Relaxed crystal structures

La2Mg9Sb8 (C2), relaxed in r2SCAN+rVV10:
{"group": "C2", "cell": {"a": 14.966, "b": 9.326, "c": 8.06, "beta": 90.39}, "sites": [["La", "2a", 0, 0, 0], ["La", "2b", 0, 0.2512, 0.5], ["Mg", "2a", 0, 0.5165, 0], ["Sb", "4c", 0.1261, 0.0036, 0.3334], ["Sb", "4c", 0.1231, 0.4941, 0.3205], ["Sb", "4c", 0.1223, 0.2544, 0.8315], ["Sb", "4c", 0.1163, 0.7444, 0.8427], ["Mg", "4c", 0.3215, 0.01, 0.3419], ["Mg", "4c", 0.3182, 0.4902, 0.3306], ["Mg", "4c", 0.3187, 0.2492, 0.8246], ["Mg", "4c", 0.309, 0.7483, 0.8389]]}

LaMg3Sb3 (R3m), relaxed in r2SCAN+rVV10:
{"group": "R3m", "cell": {"a": 4.663, "c": 34.239}, "sites": [["La", "3a", 0, 0, 0], ["Sb", "3a", 0, 0, 0.7232], ["Sb", "3a", 0, 0, 0.5006], ["Sb", "3a", 0, 0, 0.2803], ["Mg", "3a", 0, 0, 0.4204], ["Mg", "3a", 0, 0, 0.8172], ["Mg", "3a", 0, 0, 0.5806]]}
